Computed properties of Sb3NTe3 (P-62m)

Sb3NTe3 was modelled from Sc3NTe3 (P-62m; itself a randomly generated crystal) by replacing Sc by Sb.

VASP relaxed the cell in PBEsol, with PBE PAW potentials (N, Sb, Te), a 520 eV cutoff, Gaussian smearing of 0.1 eV. A copy was also relaxed with the machine-learned potential PET-OMat-S.

Computing times, on virtual CPUs of a shared server
Method | k-points | One run
PBEsol (VASP) | 6×6×10 | 3.1 min on 1 CPU
r2SCAN (VASP) | 6×6×10 | 6 min on 2 CPUs
PET-OMat-S | n/a | under 1 s on 1 CPU
One run is the wall time to compute the 7-atom cell from scratch, at fixed geometry with those k-points, plus any analysis of its bands, orbitals and charges, which differs between methods.

A machine-learned potential finds that this structure, once disturbed, distorts and gains at least 68 meV per atom.

The crystal is hexagonal (P-62m). Its primitive cell in POSCAR format:
Sb3NTe3
1.0
7.6525 0 0
-3.8262 6.6272 0
0 0 3.9803
N Sb Te
1 3 3
Direct
0 0 0.5
0.7348 0.7348 0.5
0.2652 0 0.5
0 0.2652 0.5
0.3519 0.3519 0
0.6481 0 0
0 0.6481 0

Sb has 1 N at 2.03 and 6 Te at 3.14 to 3.54 Å.

At 0 K, local-orbital PBE in the program SIESTA finds it unstable, with imaginary vibration at the zone centre (down to 75i cm⁻¹). In PBEsol it is unstable against its elements.

Formation energy (eV/atom): PBEsol gives 0.152, PET-OMat-S gives 0.134
Volume per atom (Å³): PBEsol gives 28.84, PET-OMat-S gives 32.39
Highest TO phonon at Γ (cm⁻¹): PET-OMat-S gives 715

It has no band gap in PBEsol.